Relaxed surfaces of OsNiNb (Pnma)

Miller indices refer to the conventional cell with roughly a = 5.5 Å, b = 3.9 Å, c = 8.0 Å. A slab's termination, or an adsorbate's site, needn't be the most stable one. Unless it was free, the lattice is the bulk crystal's, which may come from another functional.

A (001) slab (8 Nb, 8 Ni and 8 Os atoms), relaxed in r2SCAN:
24
Lattice="3.8418 0 0 0 5.493 0 0 0 29.5341" pbc="T T F"
Nb 0.96 0.776 7.636
Ni 0.96 3.5 7.577
Os 2.881 4.902 8.669
Os 2.881 2.158 8.751
Nb 0.96 3.619 10
Ni 0.96 0.739 10.08
Ni 2.881 4.766 11.425
Nb 2.881 1.892 11.52
Os 0.96 3.33 12.727
Os 0.96 0.586 12.794
Nb 2.881 4.64 13.992
Ni 2.881 2.032 14.103
Ni 0.96 3.461 15.432
Nb 0.96 0.853 15.542
Os 2.881 4.907 16.74
Os 2.881 2.163 16.807
Nb 0.96 3.601 18.015
Ni 0.96 0.727 18.11
Nb 2.881 1.874 19.534
Ni 2.881 4.754 19.455
Os 0.96 3.335 20.783
Os 0.96 0.591 20.865
Nb 2.881 4.717 21.898
Ni 2.881 1.993 21.957

A (013) slab (20 Nb, 20 Ni and 20 Os atoms), relaxed in r2SCAN:
60
Lattice="5.493 0 0 0 14.0469 0 0 0 23.7437" pbc="T T F"
Nb 3.706 1.971 7.436
Nb 4.534 8.995 7.436
Ni 4.719 4.376 7.52
Ni 3.52 11.4 7.52
Ni 0.789 2.031 7.552
Nb 1.916 4.49 7.587
Os 3.329 6.71 7.572
Os 0.541 6.783 7.593
Ni 1.958 9.055 7.552
Nb 0.83 11.514 7.587
Os 4.911 13.733 7.572
Os 2.205 13.807 7.593
Os 3.281 3.448 9.606
Nb 4.602 5.8 9.592
Os 4.959 10.472 9.606
Nb 3.638 12.823 9.592
Nb 1.872 1.204 9.744
Ni 4.749 1.201 9.683
Os 0.557 3.536 9.666
Ni 2.004 5.809 9.707
Nb 0.874 8.228 9.744
Ni 3.49 8.225 9.683
Os 2.19 10.559 9.666
Ni 0.743 12.833 9.707
Os 3.319 0.344 11.829
Nb 4.647 2.652 11.794
Os 4.921 7.367 11.829
Nb 3.592 9.675 11.794
Os 0.572 0.375 11.915
Ni 2.038 2.72 11.858
Ni 3.455 5.023 11.886
Nb 0.846 5.091 11.95
Os 2.174 7.399 11.915
Ni 0.708 9.743 11.858
Ni 4.785 12.046 11.886
Nb 1.901 12.114 11.95
Ni 3.489 1.933 14.037
Nb 3.621 6.539 14
Ni 4.75 8.957 14.037
Nb 4.619 13.562 14
Os 4.936 4.207 14.078
Os 2.212 4.294 14.138
Ni 0.744 6.542 14.06
Os 3.303 11.231 14.078
Os 0.534 11.318 14.138
Ni 2.003 13.565 14.06
Nb 0.891 1.943 14.152
Nb 1.855 8.966 14.152
Os 2.164 1.033 16.172
Os 4.952 0.959 16.151
Nb 3.577 3.253 16.157
Ni 0.774 3.367 16.224
Ni 4.704 5.712 16.192
Os 3.288 7.983 16.151
Os 0.582 8.056 16.172
Nb 4.663 10.276 16.157
Ni 1.973 10.39 16.224
Ni 3.535 12.735 16.192
Nb 1.787 5.771 16.307
Nb 0.959 12.795 16.307

A (210) slab (20 Nb, 20 Ni and 20 Os atoms), relaxed in r2SCAN:
60
Lattice="8.0302 0 0 0 9.4451 0 0 0 23.9738" pbc="T T F"
Nb 0.766 4.398 7.371
Nb 3.249 9.12 7.371
Os 1.962 2.043 7.549
Os 2.053 6.765 7.549
Ni 4.602 2.021 7.599
Ni 3.448 4.253 7.583
Ni 7.443 6.744 7.599
Ni 0.567 8.976 7.583
Nb 7.243 1.798 7.662
Os 6.123 4.193 7.674
Nb 4.802 6.521 7.662
Os 5.922 8.915 7.674
Os 2.078 0.408 9.607
Os 1.937 5.13 9.607
Ni 0.619 2.764 9.73
Nb 3.22 2.836 9.659
Ni 3.396 7.487 9.73
Nb 0.796 7.559 9.659
Nb 4.808 0.306 9.845
Ni 7.384 0.39 9.807
Nb 7.237 5.028 9.845
Ni 4.661 5.112 9.807
Os 5.979 2.689 9.851
Os 6.066 7.411 9.851
Nb 0.782 1.244 11.848
Nb 3.233 5.967 11.848
Os 2.053 3.571 11.912
Os 1.962 8.293 11.912
Ni 3.355 1.148 11.978
Ni 7.37 3.505 11.996
Ni 0.66 5.871 11.978
Ni 4.675 8.228 11.996
Os 6.068 1.082 12.062
Nb 4.797 3.409 12.126
Os 5.977 5.805 12.062
Nb 7.248 8.131 12.126
Os 1.964 1.964 14.123
Nb 0.793 4.347 14.129
Os 2.051 6.687 14.123
Nb 3.222 9.07 14.129
Ni 4.634 1.889 14.243
Ni 3.369 4.264 14.167
Ni 7.411 6.611 14.243
Ni 0.646 8.986 14.167
Nb 7.235 1.817 14.315
Nb 4.811 6.539 14.315
Os 6.093 4.245 14.367
Os 5.952 8.968 14.367
Os 2.108 0.461 16.3
Nb 3.228 2.855 16.312
Os 1.907 5.183 16.3
Nb 0.787 7.578 16.312
Ni 7.463 0.4 16.39
Ni 0.587 2.632 16.375
Os 5.978 2.611 16.424
Ni 4.582 5.122 16.39
Os 6.068 7.333 16.424
Ni 3.428 7.354 16.375
Nb 4.781 0.256 16.603
Nb 7.264 4.978 16.603

A (012) slab (16 Nb, 16 Ni and 16 Os atoms), relaxed in r2SCAN:
48
Lattice="5.493 0 0 0 11.114 0 0 0 25.5712" pbc="T T F"
Nb 4.468 8.488 7.604
Ni 1.913 8.363 7.731
Os 3.319 6.185 8.035
Os 0.492 6.243 8.065
Ni 4.716 3.855 8.424
Nb 1.914 4.007 8.468
Nb 3.68 1.428 8.782
Ni 0.801 1.523 8.894
Os 2.244 10.425 9.241
Os 5.083 10.32 9.256
Ni 3.525 8.044 9.829
Nb 0.877 8.105 9.928
Nb 4.604 5.648 10.191
Ni 2 5.689 10.304
Os 3.308 3.344 10.628
Os 0.583 3.446 10.675
Ni 4.771 1.136 11.135
Nb 1.889 1.201 11.174
Nb 3.598 9.908 11.478
Ni 0.717 9.973 11.698
Os 4.897 7.636 12.093
Os 2.18 7.702 12.178
Nb 0.829 5.446 12.641
Ni 3.451 5.364 12.605
Nb 4.664 3.012 12.93
Ni 2.042 3.094 12.967
Os 3.313 0.756 13.393
Os 0.596 0.822 13.478
Ni 4.776 9.599 13.873
Nb 1.895 9.664 14.093
Ni 0.722 7.322 14.436
Nb 3.604 7.257 14.397
Os 4.91 5.012 14.896
Os 2.185 5.114 14.943
Ni 3.493 2.769 15.267
Nb 0.889 2.81 15.38
Nb 4.616 0.353 15.643
Ni 1.968 0.414 15.742
Os 3.249 9.147 16.33
Os 0.41 9.252 16.316
Ni 4.692 6.935 16.677
Nb 1.813 7.03 16.789
Nb 3.579 4.451 17.103
Ni 0.777 4.603 17.147
Os 5.001 2.215 17.506
Os 2.174 2.273 17.536
Ni 3.58 0.095 17.84
Nb 1.025 11.084 17.967
